Relaxed structures: I-4 Ni3P(110) on Fm-3m Cu(110)

2 cells of Ni3P(110) on 6 of Cu(110), with [001] along [1-1-2]; the film is strained by +1.3% and −1.1% in the plane and +0.1% along its normal. The learned potential PET-MAD placed the film on the substrate, for up to three pairs of terminations. DFT then relaxed up to 6 Å on each side of the interface, with the rest of the substrate held and the rest of the film rigid, and the same atoms of each slab alone.

The interface (60 Cu, 48 Ni and 16 P atoms), relaxed in r2SCAN+rVV10:
124
Lattice="2.5239 3.5694 0 -10.0957 7.1388 0 0 0 38.4" pbc="T T F"
Cu -1.258 1.783 7.431
Cu -6.306 5.352 7.431
Cu -3.782 5.352 7.431
Cu -1.258 5.352 7.431
Cu -8.83 8.921 7.431
Cu -6.306 8.921 7.431
Cu -5.044 3.568 8.566
Cu -2.52 3.568 8.566
Cu 0.004 3.568 8.566
Cu -10.092 7.137 8.566
Cu -7.568 7.137 8.566
Cu -5.044 7.137 8.566
Cu -1.257 1.785 9.863
Cu -6.305 5.354 9.863
Cu -3.781 5.354 9.863
Cu -1.257 5.354 9.863
Cu -8.829 8.924 9.863
Cu -6.305 8.924 9.863
Cu 0.001 0 11.098
Cu -5.046 3.569 11.098
Cu -2.523 3.569 11.098
Cu 0.001 3.569 11.098
Cu -7.57 7.139 11.098
Cu -5.046 7.139 11.098
Cu -1.262 1.785 12.337
Cu 1.262 1.785 12.337
Cu -6.31 5.354 12.337
Cu -3.786 5.354 12.337
Cu -1.262 5.354 12.337
Cu -6.31 8.924 12.337
Cu 0.017 0.024 13.562
Cu -2.57 3.536 13.595
Cu -0.038 3.537 13.576
Cu -2.547 7.115 13.582
Cu -7.549 7.167 13.579
Cu -5.035 7.156 13.635
Cu -1.346 1.709 14.807
Cu 1.292 1.853 14.807
Cu -6.261 8.996 14.822
Cu -1.332 5.249 14.859
Cu -3.842 5.302 14.862
Cu -6.292 5.401 14.869
Cu 0.047 0.136 16.03
Cu -2.59 7.02 16.032
Cu -2.632 3.404 16.101
Cu -0.149 3.411 16.088
Cu -7.5 7.286 16.052
Cu -4.99 7.232 16.245
Cu -1.525 1.542 17.344
Cu 1.393 1.993 17.342
Cu -6.251 5.524 17.346
Cu -6.231 9.162 17.291
Cu -3.927 5.09 17.362
Cu -1.467 5.105 17.471
Cu -2.975 6.958 18.373
Cu 0.175 0.278 18.493
Cu -7.35 7.375 18.507
Cu -2.811 3.297 18.606
Cu -0.324 3.157 18.654
Cu -4.991 8.262 19.128
Ni 0.568 4.882 19.953
Ni -8.391 9.414 20.032
Ni -1.949 5.17 20.147
Ni -4.409 4.375 20.188
Ni -5.942 6.325 20.277
P -3.747 6.445 20.496
Ni -8.468 6.644 20.507
P 0.002 0.995 20.623
P -2.848 3.042 20.932
P -6.778 8.208 20.986
Ni -0.648 3.053 21.203
Ni -4.563 8.169 21.513
Ni -2.352 6.662 22.214
Ni -8.691 8.424 22.278
Ni 1.612 3.723 22.386
Ni -4.674 5.556 22.412
Ni -0.236 5.203 22.651
Ni -2.467 4.135 22.783
Ni -6.625 6.883 22.764
Ni -6.357 9.408 22.871
Ni -0.367 2.626 23.639
Ni -4.126 7.963 23.806
P -3.299 5.912 24.031
P -9.658 7.668 24.054
P -2.318 2.731 24.567
Ni -4.245 3.875 24.591
P -6.14 8.053 24.611
Ni -8.115 9.209 24.635
Ni 0.96 4.291 24.962
Ni -1.519 4.853 24.972
Ni -5.327 6.06 24.995
Ni -7.849 6.616 25.004
Ni -3.216 6.045 26.315
Ni -9.526 7.829 26.315
Ni -0.81 2.849 26.366
Ni -4.596 8.203 26.366
P 1.342 2.786 26.718
Ni -3.23 3.129 26.687
P -4.967 4.57 26.718
Ni -7.016 8.483 26.687
P -1.65 4.696 27.258
P -7.96 6.481 27.258
Ni 0.587 4.623 27.584
Ni -5.722 6.407 27.584
Ni -3.649 4.854 28.484
Ni -7.435 10.208 28.484
Ni 0.425 1.97 28.606
Ni -3.361 7.324 28.606
Ni -1.525 3.342 28.918
Ni -5.311 8.696 28.918
Ni -1.249 5.862 28.987
Ni -7.559 7.646 28.987
Ni 0.864 4.466 29.977
Ni -5.446 6.251 29.977
P 1.686 2.459 30.434
P -4.624 4.244 30.434
Ni -2.962 5.713 30.762
Ni -9.272 7.498 30.762
P -1.136 4.548 30.883
P -7.446 6.333 30.883
Ni -0.375 2.566 30.988
Ni -4.161 7.92 30.988
Ni -2.887 3.112 31.058
Ni -6.673 8.466 31.058

The strained slab of I-4 Ni3P(110) alone (48 Ni and 16 P atoms), relaxed in r2SCAN+rVV10:
64
Lattice="2.5239 3.5694 0 -10.0957 7.1388 0 0 0 24" pbc="T T F"
Ni -4.423 4.159 6.592
Ni -8.208 9.513 6.592
P 0.121 0.953 6.749
Ni 0.527 4.583 6.662
P -3.665 6.307 6.749
Ni -5.782 6.367 6.661
Ni -1.958 4.988 6.894
Ni -8.267 6.773 6.894
P -2.766 2.92 7.204
P -6.551 8.274 7.203
Ni -0.605 2.821 7.657
Ni -4.391 8.174 7.656
Ni 1.66 3.742 8.721
Ni -4.65 5.527 8.721
Ni -2.378 6.635 8.654
Ni -8.689 8.42 8.654
Ni -0.285 5.126 9.035
Ni -6.595 6.911 9.034
Ni -2.532 4.049 9.152
Ni -6.317 9.403 9.151
Ni -0.373 2.622 10.057
Ni -4.159 7.976 10.056
P -3.349 5.899 10.393
P -9.659 7.684 10.393
P -2.358 2.705 10.912
P -6.144 8.06 10.911
Ni -4.293 3.872 10.962
Ni -8.078 9.226 10.962
Ni 0.952 4.279 11.327
Ni -1.541 4.835 11.315
Ni -5.358 6.064 11.327
Ni -7.851 6.62 11.314
Ni -3.225 6.034 12.648
Ni -9.534 7.819 12.648
Ni -0.818 2.839 12.699
Ni -4.604 8.193 12.699
Ni -3.238 3.119 13.02
Ni -7.024 8.473 13.02
P 1.334 2.775 13.051
P -4.976 4.56 13.051
P -1.659 4.686 13.592
P -7.968 6.471 13.592
Ni 0.579 4.612 13.917
Ni -5.731 6.397 13.917
Ni -3.657 4.843 14.817
Ni -7.443 10.197 14.817
Ni 0.417 1.96 14.94
Ni -3.369 7.314 14.94
Ni -1.534 3.332 15.251
Ni -1.258 5.851 15.321
Ni -7.568 7.636 15.321
Ni -5.319 8.686 15.251
Ni 0.855 4.456 16.311
Ni -5.454 6.241 16.311
P 1.677 2.449 16.767
P -4.633 4.234 16.767
Ni -2.97 5.703 17.096
Ni -9.28 7.488 17.096
P -1.145 4.538 17.216
P -7.455 6.323 17.216
Ni -0.384 2.556 17.322
Ni -4.169 7.91 17.322
Ni -2.896 3.102 17.392
Ni -6.681 8.456 17.392
